Relaxed surfaces of ZrTi3N4 (Cmmm)

Miller indices refer to the conventional cell with roughly a = 6.2 Å, b = 8.7 Å, c = 3.1 Å. A slab's termination, or an adsorbate's site, needn't be the most stable one. Unless it was free, the lattice is the bulk crystal's, which may come from another functional.

A (201) slab with OH added as an adsorbate (HN16OTi12Zr4), relaxed in r2SCAN with the first 16 atoms held:
34
Lattice="6.1262 0 0 0.0054 6.1262 0 0 0 21.6034" pbc="T T F"
N 6.099 6.094 6.219
Zr 1.539 1.538 6.312
N 3.104 3.101 6.267
N 6.098 3.099 6.315
N 3.104 6.096 6.315
Ti 4.59 4.586 6.447
Ti 4.582 1.559 6.477
Ti 1.563 4.581 6.477
N 1.573 1.572 8.437
N 4.561 4.557 8.39
Zr 0.004 0.004 8.496
Ti 3.059 0.011 8.537
N 4.557 1.574 8.456
Ti 0.013 3.059 8.537
Ti 3.063 3.06 8.488
N 1.578 4.556 8.456
N 3.019 0.037 10.646
Ti 1.57 1.568 10.607
Ti 4.54 1.573 10.585
N 0.04 3.019 10.646
Ti 1.577 4.539 10.585
Zr 4.57 4.566 10.612
N 0.035 0.035 10.73
N 3.027 3.024 10.696
Ti 0.012 0.012 12.637
Ti 3.033 0.033 12.614
Ti 0.035 3.033 12.614
N 4.629 1.511 12.748
N 1.515 4.628 12.747
N 1.506 1.505 12.784
N 4.643 4.639 12.843
Zr 3.081 3.079 13.194
O 3.04 3.041 15.139
H 2.948 3.001 16.086
